Relaxed point defects in ZnGa2GeN4 (Pmn21)

Each is one defect in a periodic cell, named by the atoms that it adds and removes. Nearby atoms may have rearranged, and its site needn't be the most stable one. Unless it was free, the lattice is the bulk crystal's, which may come from another functional.

One interstitial Ge atom (Ga16Ge9N32Zn8, charge +1, atomic moments summing to 0.7 μB), loosely relaxed in r2SCAN:
65
Lattice="6.3952 5.4794 -5.1858 6.3952 -5.4794 -5.1858 -6.3952 5.4794 -5.1858" pbc="T T T"
Ge 6.422 4.538 -13.001
Zn 3.197 4.573 -12.935
N 4.911 3.603 -12.456
N 7.894 3.65 -12.32
N 3.197 6.511 -12.309
Ga 1.469 3.573 -10.562
Ga 4.923 3.573 -10.562
Zn 6.437 0.85 -10.414
Ge 3.197 0.902 -10.398
Ga 7.996 3.665 -10.384
Zn 0.013 6.353 -10.373
Ge 3.197 6.427 -10.439
Ga 1.621 9.128 -10.389
N 3.195 4.568 -10.275
Ge 9.592 1.091 -10.221
N 1.635 1.771 -9.791
N 4.759 1.771 -9.79
N 8.024 1.859 -9.677
N 0.016 4.449 -9.667
N 6.377 4.449 -9.666
N 1.698 7.285 -9.738
N 0.038 9.943 -9.663
Ge 3.196 3.65 -8.608
Zn 3.197 -0.946 -7.781
Ge 6.368 -0.941 -7.816
Ga -1.569 1.839 -7.752
Ga 1.574 1.752 -7.787
Ga 4.82 1.752 -7.786
Ga 7.963 1.84 -7.752
Ge -0.017 4.515 -7.784
Ge 6.412 4.515 -7.784
Ga -1.589 7.228 -7.808
Ga 1.591 7.312 -7.793
N 7.879 -1.877 -7.271
N 0.024 6.298 -7.254
N -0.014 0.814 -7.213
N 6.409 0.814 -7.214
N 4.896 -1.83 -7.135
N 3.197 0.954 -7.075
N -1.541 3.662 -7.138
N 7.936 3.663 -7.138
N -3.198 6.473 -7.073
N 1.361 3.554 -7.019
N 5.036 3.552 -7.016
N 3.197 6.751 -6.908
Zn 3.201 4.835 -6.807
Zn 6.353 -4.63 -5.228
Ga 4.793 -1.815 -5.199
Zn -0.014 0.873 -5.187
Ge 3.197 0.894 -5.214
Ga -1.622 3.648 -5.204
Ga 1.53 3.583 -5.09
Ga 4.865 3.582 -5.088
N 3.197 4.656 -4.709
N 3.197 -0.874 -4.634
N -1.699 1.806 -4.553
N -3.198 4.615 -4.624
N 4.766 -3.621 -4.491
N 1.69 1.76 -4.546
N 4.704 1.759 -4.545
N -0.038 4.464 -4.478
Zn 3.198 -0.914 -2.609
Ga 1.588 1.748 -2.623
Ga -1.592 1.832 -2.608
N -0.025 0.818 -2.068

N in place of one Zn atom (Ga16Ge8N33Zn7, charge +1), loosely relaxed in r2SCAN:
64
Lattice="6.3952 5.4794 -5.1858 6.3952 -5.4794 -5.1858 -6.3952 5.4794 -5.1858" pbc="T T T"
Zn 3.188 4.584 -12.955
Ge 6.394 4.647 -13.018
N 4.915 3.691 -12.381
N 7.873 3.69 -12.382
N 3.202 6.485 -12.227
Ge 3.243 0.94 -10.371
Zn 6.393 0.882 -10.39
Ge 9.543 0.942 -10.371
Ga 1.59 3.642 -10.353
Ga 4.797 3.679 -10.39
Ga 7.99 3.68 -10.39
Ge 3.195 6.426 -10.358
Ga 1.68 9.147 -10.447
N -0.001 10.207 -9.947
N 8.03 1.842 -9.751
N 3.191 4.642 -9.829
N 4.754 1.841 -9.75
N 1.827 1.871 -9.691
N 1.672 7.354 -9.735
N -0.002 4.47 -9.639
N 6.393 4.502 -9.63
Ge 6.393 -0.952 -7.773
Zn 3.204 -0.895 -7.769
Ga -1.612 1.838 -7.8
Ga 1.608 1.837 -7.801
Ga 4.791 1.777 -7.803
Ga 7.996 1.777 -7.804
Ge 6.394 4.416 -7.768
Ge -0.001 4.534 -7.767
Zn -3.168 4.569 -7.801
Zn 3.166 4.569 -7.801
Ga -1.575 7.318 -7.792
Ga 1.573 7.317 -7.792
N 6.394 0.827 -7.219
N -0.002 0.899 -7.229
N 4.846 3.606 -7.174
N 7.943 3.606 -7.174
N -0.002 6.326 -7.239
N 4.892 -1.845 -7.113
N 7.895 -1.845 -7.113
N -1.509 3.649 -7.105
N 1.507 3.648 -7.105
N -3.167 6.475 -7.06
N 3.164 6.474 -7.059
N 3.19 1.006 -7.042
N 6.395 -4.888 -5.373
Ga 4.713 3.668 -5.261
Ga 4.8 -1.837 -5.168
Zn -0.001 0.909 -5.188
Ge 3.195 0.949 -5.173
Zn 6.394 0.892 -5.187
Ga -1.584 3.639 -5.162
Ga 1.582 3.639 -5.161
N 3.2 -0.835 -4.644
N -3.178 4.634 -4.623
N 3.175 4.635 -4.623
N 4.561 -3.605 -4.503
N -1.669 1.806 -4.467
N 1.665 1.807 -4.465
N 4.72 1.874 -4.549
N -0.001 4.469 -4.453
Ga -1.643 1.822 -2.515
Ga 1.636 1.821 -2.511
N 0.002 0.636 -1.649

N in place of one Zn atom (Ga16Ge8N33Zn7, charge +3), loosely relaxed in r2SCAN:
64
Lattice="6.3952 5.4794 -5.1858 6.3952 -5.4794 -5.1858 -6.3952 5.4794 -5.1858" pbc="T T T"
Ge 6.419 4.637 -12.917
N 4.918 3.683 -12.368
N 7.891 3.674 -12.337
N 3.172 6.467 -12.231
N 0.558 0.529 -10.493
Ge 3.278 0.833 -10.44
Zn 6.371 0.898 -10.37
Ga 1.514 3.702 -10.425
Ga 4.781 3.682 -10.372
Ge 3.152 6.371 -10.38
Ga 1.754 9.057 -10.419
Ge 9.574 0.976 -10.345
Ga 7.991 3.683 -10.345
N 1.425 1.434 -9.876
N 3.143 4.572 -9.823
N 0.163 10.316 -9.828
N 8.013 1.839 -9.746
N 4.617 1.859 -9.717
N 1.651 7.301 -9.706
N -0.023 4.463 -9.649
N 6.379 4.504 -9.559
Zn 3.181 -0.86 -7.75
Ge 6.38 -0.938 -7.806
Zn 9.598 -0.889 -7.785
Ga -1.649 1.828 -7.815
Ga 4.766 1.807 -7.773
Ga 7.977 1.763 -7.808
Ge -0.017 4.528 -7.778
Zn 3.171 4.573 -7.789
Ga -1.555 7.323 -7.808
Ga 1.528 7.298 -7.758
Ga 1.51 1.782 -7.718
Ge 6.423 4.418 -7.699
N 6.362 0.834 -7.234
N 1.505 3.62 -7.167
N -0.023 6.308 -7.214
N 4.883 -1.811 -7.113
N 7.893 -1.826 -7.139
N -0.059 0.882 -7.149
N 3.152 1.032 -7.065
N -1.515 3.637 -7.126
N 7.965 3.592 -7.135
N 4.864 3.651 -7.13
N -3.142 6.465 -7.089
N 3.144 6.466 -7.047
Ga 4.774 -1.858 -5.156
Zn 6.363 0.9 -5.204
Ge 3.19 0.966 -5.177
Ga -1.552 3.612 -5.21
Ga 1.595 3.656 -5.19
Ga 4.719 3.722 -5.232
Zn -0.015 0.907 -5.109
N 3.195 -0.811 -4.651
N 4.719 1.907 -4.56
N -3.139 4.586 -4.613
N 3.177 4.657 -4.628
N 4.623 -3.616 -4.51
N -1.725 1.786 -4.504
N 1.664 1.829 -4.478
N 0.001 4.466 -4.48
Zn 3.234 -0.929 -2.644
Ga 1.697 1.867 -2.55
Ga -1.894 1.996 -2.635
N 0.35 0.639 -1.424

N in place of one Zn atom (Ga16Ge8N33Zn7, charge -1), loosely relaxed in r2SCAN:
64
Lattice="6.3952 5.4794 -5.1858 6.3952 -5.4794 -5.1858 -6.3952 5.4794 -5.1858" pbc="T T T"
Ge 6.398 4.499 -12.988
Zn 3.239 4.599 -12.963
N 4.888 3.631 -12.279
N 7.914 3.642 -12.273
N 3.193 6.471 -12.19
Ge 3.194 0.88 -10.437
Zn 6.328 0.882 -10.385
Ga 1.574 3.651 -10.423
Zn -0.006 6.386 -10.359
Ge 9.538 0.947 -10.337
Ga 7.997 3.646 -10.326
Ga 4.801 3.65 -10.336
Ge 3.208 6.378 -10.328
Ga 1.602 9.106 -10.343
N 1.599 1.755 -9.957
N 3.188 4.59 -9.796
N 4.651 1.814 -9.72
N 7.96 1.795 -9.725
N 0.001 4.466 -9.66
N 1.71 7.265 -9.7
N 6.396 4.495 -9.574
N 0.009 9.708 -9.584
Ga 1.523 1.766 -7.905
Zn 3.187 -0.905 -7.768
Ge 6.401 -0.93 -7.795
Ga -1.618 1.805 -7.773
Ga 4.789 1.828 -7.777
Ga 7.997 1.799 -7.775
Ge 0.002 4.524 -7.793
Zn 3.205 4.573 -7.765
Ga -1.567 7.303 -7.817
Ga 1.612 7.303 -7.763
Ge 6.446 4.557 -7.672
N 7.938 -1.778 -7.168
N -0.02 0.814 -7.237
N 6.379 0.847 -7.217
N 1.513 3.601 -7.186
N 0.011 6.31 -7.235
N 4.887 -1.804 -7.136
N 3.155 1.027 -7.117
N -1.488 3.638 -7.099
N 7.953 3.62 -7.107
N 4.897 3.661 -7.114
N -3.158 6.465 -7.113
N 3.218 6.479 -7.035
N 6.552 -4.076 -5.562
Ga 4.82 -1.879 -5.188
Zn 0.003 0.88 -5.201
Ge 3.171 0.931 -5.229
Ga -1.595 3.618 -5.165
Ga 1.598 3.645 -5.225
Ga 4.799 3.679 -5.168
N 3.195 -0.829 -4.658
N 1.67 1.831 -4.561
N 4.673 1.816 -4.574
N -3.187 4.602 -4.63
N 3.173 4.625 -4.633
N -1.663 1.788 -4.475
N -0.001 4.455 -4.48
N 4.374 -3.493 -4.381
Zn 3.233 -0.936 -2.629
Ga 1.687 1.891 -2.634
Ga -1.558 1.838 -2.512
N 0.159 0.984 -1.826

N in place of one Zn atom (Ga16Ge8N33Zn7, charge -3), loosely relaxed in r2SCAN:
64
Lattice="6.3952 5.4794 -5.1858 6.3952 -5.4794 -5.1858 -6.3952 5.4794 -5.1858" pbc="T T T"
Ge 6.372 4.528 -12.994
N 4.844 3.636 -12.316
N 7.89 3.636 -12.316
N 3.185 6.502 -12.259
N 1.135 2.151 -10.505
Ga 1.548 3.913 -10.478
Zn 6.385 0.902 -10.401
Ge 9.586 0.949 -10.385
Ga 4.755 3.627 -10.389
Ga 7.996 3.622 -10.377
Ge 3.206 6.438 -10.393
Ga 1.581 9.179 -10.359
Ge 3.279 0.777 -10.32
N 3.202 4.664 -9.808
N 1.684 7.298 -9.755
N 4.718 1.806 -9.714
N 8.035 1.793 -9.733
N 6.375 4.368 -9.68
N -0.071 4.632 -9.66
N -0.033 9.733 -9.598
N 1.713 1.251 -9.549
Ge 6.358 -0.905 -7.854
Zn 3.194 -0.945 -7.76
Zn 9.613 -0.873 -7.849
Ga -1.585 1.787 -7.835
Ga 4.74 1.814 -7.771
Ga 7.97 1.817 -7.789
Ge -0.015 4.546 -7.808
Ge 6.361 4.515 -7.8
Zn 3.168 4.572 -7.772
Ga -1.652 7.293 -7.784
Ga 1.562 7.307 -7.816
Ga 1.553 1.717 -7.745
N 7.909 -1.642 -7.261
N 6.348 0.871 -7.249
N -1.507 3.627 -7.171
N 1.485 3.605 -7.172
N -0.024 6.332 -7.234
N 4.9 -1.847 -7.147
N -0.06 0.799 -7.14
N 4.842 3.625 -7.142
N 7.882 3.638 -7.131
N 3.146 6.491 -7.079
N 3.186 0.955 -7.022
N -3.183 6.419 -7.003
Ga 4.861 -1.892 -5.191
Zn 6.335 1.004 -5.206
Ga -1.56 3.572 -5.239
Ga 1.599 3.597 -5.172
Ga 4.779 3.674 -5.193
Zn 0.022 0.85 -5.066
Ge 3.14 0.917 -5.139
N 3.176 4.635 -4.688
N 3.192 -0.886 -4.64
N -1.688 1.8 -4.55
N -3.112 4.47 -4.616
N 4.595 -3.624 -4.514
N 1.671 1.819 -4.478
N 4.641 1.836 -4.531
N -0.017 4.474 -4.539
Zn 3.176 -0.923 -2.615
Ga -1.608 1.788 -2.584
N -0.093 0.776 -2.254
Ga 1.457 1.838 -2.059

N in place of one Zn atom (Ga16Ge8N33Zn7, charge +2, atomic moments summing to 0.8 μB), loosely relaxed in r2SCAN:
64
Lattice="6.3952 5.4794 -5.1858 6.3952 -5.4794 -5.1858 -6.3952 5.4794 -5.1858" pbc="T T T"
Zn 3.194 4.587 -12.955
Ge 6.411 4.628 -12.962
N 4.918 3.678 -12.37
N 7.89 3.681 -12.35
N 3.182 6.472 -12.204
N 0.339 0.671 -10.484
Ge 3.234 0.835 -10.441
Zn 6.354 0.898 -10.366
Ga 1.51 3.635 -10.408
Ga 4.78 3.676 -10.378
Ga 7.986 3.688 -10.362
Ga 1.707 9.104 -10.412
Ge 9.552 0.957 -10.346
Ge 3.173 6.381 -10.336
N 1.431 1.501 -9.915
N 0.127 10.285 -9.856
N 3.135 4.563 -9.821
N 4.609 1.849 -9.728
N 8.019 1.847 -9.733
N 1.661 7.319 -9.707
N -0.02 4.463 -9.638
N 6.379 4.496 -9.585
Zn 3.214 -0.904 -7.76
Ge 6.389 -0.944 -7.793
Ga -1.642 1.828 -7.785
Ga 1.524 1.78 -7.777
Ga 4.774 1.811 -7.781
Ga 7.982 1.779 -7.786
Ge -0.01 4.531 -7.765
Zn 3.179 4.571 -7.782
Ga -1.556 7.314 -7.806
Ga 1.58 7.304 -7.761
Ge 6.429 4.458 -7.714
N 6.369 0.835 -7.23
N -0.045 0.876 -7.185
N 1.51 3.61 -7.165
N -0.001 6.317 -7.215
N 4.898 -1.836 -7.11
N 7.899 -1.839 -7.137
N 3.158 1.02 -7.084
N -1.508 3.636 -7.101
N 7.958 3.609 -7.141
N 4.877 3.651 -7.138
N -3.149 6.467 -7.097
N 3.173 6.466 -7.036
Ga 4.777 -1.833 -5.165
Zn -0.011 0.9 -5.151
Zn 6.384 0.894 -5.193
Ge 3.195 0.973 -5.193
Ga -1.563 3.59 -5.161
Ga 1.598 3.646 -5.19
Ga 4.757 3.742 -5.227
N 3.196 -0.809 -4.652
N 4.728 1.908 -4.565
N -3.147 4.586 -4.614
N 3.178 4.647 -4.618
N 4.603 -3.606 -4.495
N 1.666 1.821 -4.494
N 0.005 4.467 -4.473
N -1.687 1.762 -4.436
Zn 3.235 -0.928 -2.629
Ga 1.665 1.835 -2.557
Ga -1.638 1.827 -2.476
N 0.15 0.748 -1.588

N in place of one Zn atom (Ga16Ge8N33Zn7, charge +4, atomic moments summing to 0.7 μB), loosely relaxed in r2SCAN:
64
Lattice="6.3952 5.4794 -5.1858 6.3952 -5.4794 -5.1858 -6.3952 5.4794 -5.1858" pbc="T T T"
Zn 3.205 4.585 -12.965
Ge 6.421 4.623 -12.921
N 4.92 3.681 -12.372
N 7.898 3.672 -12.338
N 3.171 6.463 -12.222
N 0.555 0.534 -10.493
Ge 3.285 0.84 -10.439
Zn 6.365 0.899 -10.368
Ge 9.508 0.907 -10.399
Ga 1.524 3.693 -10.429
Ga 4.786 3.681 -10.379
Ga 7.991 3.696 -10.356
Ge 3.149 6.366 -10.366
Ga 1.751 9.06 -10.419
N 1.417 1.444 -9.875
N 3.145 4.566 -9.83
N 0.148 10.321 -9.825
N 4.633 1.859 -9.719
N 8.051 1.853 -9.733
N 1.651 7.302 -9.707
N -0.015 4.452 -9.646
N 6.384 4.499 -9.567
Zn 3.182 -0.859 -7.761
Ge 6.393 -0.937 -7.812
Ga 4.772 1.805 -7.775
Ga 7.976 1.766 -7.787
Ge -0.009 4.527 -7.773
Zn 3.172 4.548 -7.808
Ga -1.553 7.32 -7.805
Ga 1.527 7.301 -7.769
Ga -1.637 1.821 -7.707
Ga 1.527 1.779 -7.727
Ge 6.421 4.418 -7.706
N 6.367 0.832 -7.234
N -0.048 0.877 -7.163
N 1.507 3.612 -7.167
N -0.016 6.307 -7.208
N 4.893 -1.818 -7.118
N 7.899 -1.825 -7.142
N 3.16 1.026 -7.064
N -1.516 3.643 -7.123
N 4.865 3.648 -7.136
N 7.963 3.6 -7.134
N -3.145 6.465 -7.088
N 3.153 6.455 -7.07
Ga 4.778 -1.766 -5.191
Zn 6.372 0.901 -5.202
Ge 3.193 0.972 -5.178
Ga -1.556 3.626 -5.199
Ga 1.587 3.636 -5.196
Ga 4.734 3.7 -5.241
Zn -0.009 0.902 -5.106
N 3.196 -0.811 -4.646
N 4.726 1.897 -4.557
N -3.146 4.593 -4.612
N 3.187 4.635 -4.629
N 4.485 -3.542 -4.451
N -1.72 1.788 -4.512
N 1.666 1.822 -4.479
N 0.007 4.472 -4.485
Zn 3.228 -0.922 -2.633
Ga 1.698 1.868 -2.552
Ga -1.876 1.988 -2.647
N 0.321 0.656 -1.425

N in place of one Zn atom (Ga16Ge8N33Zn7, charge -2, atomic moments summing to 0.7 μB), loosely relaxed in r2SCAN:
64
Lattice="6.3952 5.4794 -5.1858 6.3952 -5.4794 -5.1858 -6.3952 5.4794 -5.1858" pbc="T T T"
Ge 6.374 4.517 -12.988
N 4.845 3.633 -12.314
N 7.889 3.629 -12.311
N 3.188 6.496 -12.254
N 1.215 2.112 -10.55
Ga 1.467 3.949 -10.506
Ge 3.322 0.733 -10.368
Zn 6.396 0.895 -10.392
Ge 9.6 0.954 -10.383
Ga 4.737 3.612 -10.384
Ga 7.972 3.621 -10.373
Ge 3.198 6.413 -10.389
Ga 1.571 9.14 -10.369
N 3.149 4.62 -9.823
N 4.707 1.784 -9.71
N 8.044 1.794 -9.731
N 6.352 4.374 -9.673
N 1.678 7.279 -9.748
N 1.806 1.411 -9.565
N -0.107 4.608 -9.644
N -0.01 9.795 -9.607
Ge 6.344 -0.911 -7.851
Zn 3.184 -0.943 -7.752
Zn 9.617 -0.869 -7.841
Ga -1.588 1.786 -7.835
Ga 4.745 1.814 -7.763
Ga 7.971 1.81 -7.789
Ge -0.026 4.544 -7.785
Ge 6.36 4.526 -7.792
Zn 3.163 4.567 -7.773
Ga -1.625 7.294 -7.793
Ga 1.574 7.299 -7.806
Ga 1.548 1.751 -7.703
N 7.905 -1.661 -7.262
N -0.045 0.8 -7.156
N 6.349 0.86 -7.242
N -1.515 3.62 -7.157
N -0.017 6.329 -7.227
N 4.887 -1.847 -7.141
N 1.479 3.618 -7.146
N 4.843 3.63 -7.143
N 7.878 3.63 -7.134
N 3.156 6.482 -7.076
N 3.175 0.967 -7.018
N -3.162 6.41 -7.031
Ga 4.79 -1.86 -5.186
Zn 6.33 0.995 -5.2
Ga -1.571 3.546 -5.227
Ga 1.601 3.621 -5.155
Ga 4.796 3.697 -5.194
Zn 0.019 0.846 -5.078
Ge 3.144 0.933 -5.133
N 3.186 4.643 -4.676
N 3.161 -0.867 -4.637
N -3.133 4.461 -4.612
N 4.618 -3.611 -4.521
N -1.695 1.771 -4.539
N 4.65 1.851 -4.537
N -0.032 4.463 -4.53
N 1.672 1.831 -4.443
Zn 3.174 -0.945 -2.617
Ga -1.6 1.779 -2.571
N -0.072 0.789 -2.205
Ga 1.513 1.824 -2.237

N in place of one Ga atom (Ga15Ge8N33Zn8, charge +2), loosely relaxed in r2SCAN:
64
Lattice="6.3952 5.4794 -5.1858 6.3952 -5.4794 -5.1858 -6.3952 5.4794 -5.1858" pbc="T T T"
Ge 6.515 4.57 -13.002
N 7.939 3.623 -12.31
N 4.958 3.726 -12.344
N 3.246 6.487 -12.264
Zn 6.406 0.89 -10.371
Ge 9.577 0.932 -10.382
Ga 4.815 3.693 -10.392
Ga 7.991 3.656 -10.36
Ge 3.206 6.42 -10.387
Ga 1.614 9.134 -10.401
Zn -0.008 0.917 -10.309
Ge 3.22 0.94 -10.267
Ga 1.603 3.689 -10.294
N 3.209 4.635 -9.812
N 1.685 7.307 -9.752
N 8.078 1.83 -9.728
N 4.729 1.859 -9.731
N -0.023 4.471 -9.674
N 6.403 4.514 -9.662
N 0.024 9.966 -9.665
N 1.683 1.846 -9.34
Zn 3.168 -0.903 -7.792
Ge 6.394 -0.938 -7.779
Zn 9.592 -0.907 -7.78
Ga 7.99 1.824 -7.784
Ga -1.572 1.877 -7.811
N 1.618 1.856 -7.76
Ga 4.771 1.888 -7.81
Ge -0.028 4.471 -7.828
Zn 3.232 4.542 -7.794
Ge 6.409 4.567 -7.777
Ga -1.582 7.309 -7.768
Ga 1.605 7.273 -7.803
N 0.316 1.046 -7.304
N 1.535 3.279 -7.255
N 4.854 -1.804 -7.158
N 6.337 0.855 -7.234
N 2.869 1.188 -7.201
N 7.925 3.665 -7.156
N 0.033 6.251 -7.233
N 7.9 -1.823 -7.063
N -1.531 3.669 -7.127
N 4.9 3.667 -7.118
N 3.189 6.44 -7.075
N -3.214 6.557 -6.962
Ga 4.768 -1.807 -5.217
Zn 0.027 0.938 -5.188
Zn 6.377 0.909 -5.19
Ge 3.109 0.984 -5.189
Ga 1.605 3.6 -5.181
Ga -1.599 3.661 -5.176
Ga 4.8 3.674 -5.175
N 3.186 -0.799 -4.675
N 3.173 4.618 -4.66
N 4.694 -3.638 -4.551
N -1.674 1.824 -4.555
N 4.666 1.83 -4.567
N -3.196 4.633 -4.617
N 1.655 1.836 -4.468
N 0.023 4.457 -4.485
Zn 3.19 -0.837 -2.588
Ga -1.6 1.814 -2.594
Ga 1.581 1.843 -2.539
N 0.004 0.864 -1.976

N in place of one Ga atom (Ga15Ge8N33Zn8, charge -2), loosely relaxed in r2SCAN:
64
Lattice="6.3952 5.4794 -5.1858 6.3952 -5.4794 -5.1858 -6.3952 5.4794 -5.1858" pbc="T T T"
Zn 3.223 4.624 -12.967
Ge 6.45 4.511 -12.943
N 7.925 3.583 -12.309
N 4.882 3.656 -12.317
N 3.274 6.542 -12.249
N 1.623 1.863 -10.473
Ge 3.166 0.929 -10.437
Zn 6.358 0.923 -10.374
Ge 9.611 0.946 -10.355
Ga 4.773 3.649 -10.374
Ga 8.004 3.636 -10.373
Ga 1.597 3.713 -10.37
Ge 3.222 6.433 -10.38
Ga 1.603 9.144 -10.37
Zn -0.015 0.868 -10.338
N 3.21 4.661 -9.806
N 4.637 1.831 -9.7
N 8.079 1.813 -9.708
N 6.393 4.445 -9.671
N 1.691 7.302 -9.737
N 0.001 4.505 -9.623
N -0.005 9.922 -9.634
Zn 3.164 -0.918 -7.786
Ge 6.37 -0.881 -7.79
N 1.594 1.145 -7.844
Ga 4.593 1.822 -7.754
Ga 7.98 1.819 -7.765
Ge 6.37 4.519 -7.796
Zn 3.173 4.584 -7.758
Ga -1.59 7.306 -7.828
Ga 1.603 7.259 -7.775
Ga -1.415 1.834 -7.741
Ge 0.065 4.555 -7.732
N 7.911 -1.657 -7.164
N 0.291 0.808 -7.164
N 6.298 0.905 -7.23
N -0.019 6.377 -7.229
N 4.895 -1.818 -7.117
N 4.857 3.641 -7.133
N 7.898 3.648 -7.131
N -1.47 3.652 -7.129
N -3.096 6.402 -7.139
N 2.92 0.929 -7.03
N 1.551 3.866 -7.023
N 3.226 6.534 -7.038
Ga 4.811 -1.804 -5.165
Zn 6.37 0.907 -5.19
Ga -1.597 3.676 -5.195
Ga 1.59 3.681 -5.17
Ga 4.776 3.663 -5.19
Zn 0.067 0.936 -5.121
Ge 3.082 0.968 -5.137
N 3.184 -0.854 -4.634
N 4.675 1.829 -4.59
N -3.199 4.628 -4.639
N 3.224 4.656 -4.605
N 4.73 -3.641 -4.499
N -1.674 1.846 -4.543
N -0.036 4.515 -4.461
N 1.663 1.89 -4.374
Zn 3.224 -0.945 -2.614
Ga -1.582 1.834 -2.593
Ga 1.602 1.86 -2.31
N -0.061 0.798 -2.063

N in place of one Ga atom (Ga15Ge8N33Zn8, charge -4), loosely relaxed in r2SCAN:
64
Lattice="6.3952 5.4794 -5.1858 6.3952 -5.4794 -5.1858 -6.3952 5.4794 -5.1858" pbc="T T T"
Zn 3.188 4.597 -12.914
Ge 6.391 4.577 -12.934
N 4.879 3.611 -12.335
N 7.89 3.621 -12.323
N 3.202 6.557 -12.29
Ge 3.189 0.865 -10.484
N 1.607 1.703 -10.498
Ge 9.579 0.922 -10.357
Ga 8.012 3.634 -10.388
Ga 4.787 3.664 -10.414
Ge 3.226 6.47 -10.435
Ga 1.591 9.126 -10.354
Zn 6.325 0.925 -10.252
Ga 1.664 3.535 -10.024
N 3.284 4.736 -9.889
N 8.068 1.814 -9.727
N 4.583 1.853 -9.709
N 6.407 4.409 -9.66
N 1.692 7.296 -9.72
N -0.016 4.48 -9.596
N -0.007 9.908 -9.627
N 2.132 2.99 -8.15
Ga 3.927 2.138 -7.866
Zn 3.288 4.754 -7.853
Zn 3.212 -0.933 -7.765
Ga -1.517 1.794 -7.773
Ga 7.942 1.803 -7.773
Zn -3.195 4.475 -7.779
Ge 6.365 4.485 -7.791
Ga -1.559 7.286 -7.799
Ga 1.573 7.289 -7.773
Ge 6.449 -0.899 -7.74
Ge -0.021 4.563 -7.729
N 6.413 0.857 -7.242
N 0 6.345 -7.152
N -3.065 6.352 -7.167
N 4.945 -1.868 -7.127
N 7.94 -1.759 -7.084
N -0.093 0.78 -7.143
N -1.502 3.623 -7.103
N 7.888 3.639 -7.109
N 4.848 3.694 -7.092
N 1.552 3.85 -7.062
N 3.201 6.579 -7.037
N 3.361 0.728 -6.871
Zn 6.381 0.875 -5.269
Zn 6.319 -4.657 -5.18
Ga 4.818 -1.833 -5.193
Zn 0.077 0.902 -5.19
Ga 4.789 3.626 -5.17
Ga -1.567 3.654 -5.168
Ge 3.209 0.877 -5.119
Ga 1.616 3.573 -5.149
N 3.202 -0.938 -4.578
N -3.186 4.588 -4.627
N 3.21 4.627 -4.601
N 4.697 -3.666 -4.535
N -1.666 1.849 -4.543
N 4.742 1.817 -4.518
N 0.02 4.471 -4.461
N 1.719 1.793 -4.391
Ga -1.567 1.826 -2.61
Ga 1.609 1.82 -2.293
N -0.072 0.771 -2.091

N in place of one Ga atom (Ga15Ge8N33Zn8, charge +1, atomic moments summing to 0.8 μB), loosely relaxed in r2SCAN:
64
Lattice="6.3952 5.4794 -5.1858 6.3952 -5.4794 -5.1858 -6.3952 5.4794 -5.1858" pbc="T T T"
Zn 3.198 4.561 -12.958
Ge 6.373 4.556 -12.946
N 4.88 3.577 -12.344
N 7.887 3.642 -12.313
N 3.151 6.477 -12.254
Zn 6.428 0.879 -10.397
Ge 9.581 0.944 -10.371
Ga 4.821 3.68 -10.403
Ga 7.974 3.669 -10.371
Ge 3.193 6.44 -10.385
Ga 1.603 9.146 -10.373
Ge 3.252 0.945 -10.284
Ga 1.629 3.711 -10.326
Zn 0.002 0.926 -10.233
N 3.23 4.655 -9.82
N 4.77 1.846 -9.744
N 8.077 1.84 -9.727
N -0.009 4.459 -9.685
N 1.669 7.313 -9.734
N 6.396 4.492 -9.626
N 0.013 9.964 -9.642
N 1.82 1.937 -9.321
N 1.93 2.052 -7.861
Zn 3.12 -0.872 -7.789
Ge 6.394 -0.94 -7.791
Ga -1.605 1.78 -7.769
Ga 7.97 1.832 -7.782
Ga 4.839 1.901 -7.823
Ge 0.01 4.429 -7.838
Zn 3.293 4.617 -7.803
Ge 6.422 4.582 -7.757
Ga -1.602 7.234 -7.783
Ga 1.589 7.294 -7.79
N 1.673 3.377 -7.298
N 4.84 -1.772 -7.158
N -0.119 0.789 -7.168
N 6.351 0.847 -7.233
N 2.993 1.29 -7.244
N 0.039 6.214 -7.249
N 7.892 -1.837 -7.082
N -1.505 3.63 -7.138
N 4.921 3.68 -7.112
N 7.928 3.667 -7.135
N 3.186 6.48 -7.059
N -3.235 6.501 -6.978
Ga 4.767 -1.804 -5.214
Zn -0.037 0.905 -5.218
Zn 6.38 0.905 -5.189
Ge 3.104 0.999 -5.229
Ga 1.623 3.601 -5.207
Ga -1.596 3.655 -5.186
Ga 4.807 3.673 -5.17
N 3.179 -0.787 -4.697
N 3.18 4.625 -4.655
N 4.661 1.817 -4.582
N -3.191 4.642 -4.614
N 4.688 -3.622 -4.54
N -1.706 1.846 -4.515
N 1.634 1.828 -4.505
N 0.033 4.451 -4.499
Zn 3.204 -0.88 -2.598
Ga -1.604 1.842 -2.574
Ga 1.581 1.829 -2.562
N 0.004 0.882 -1.948
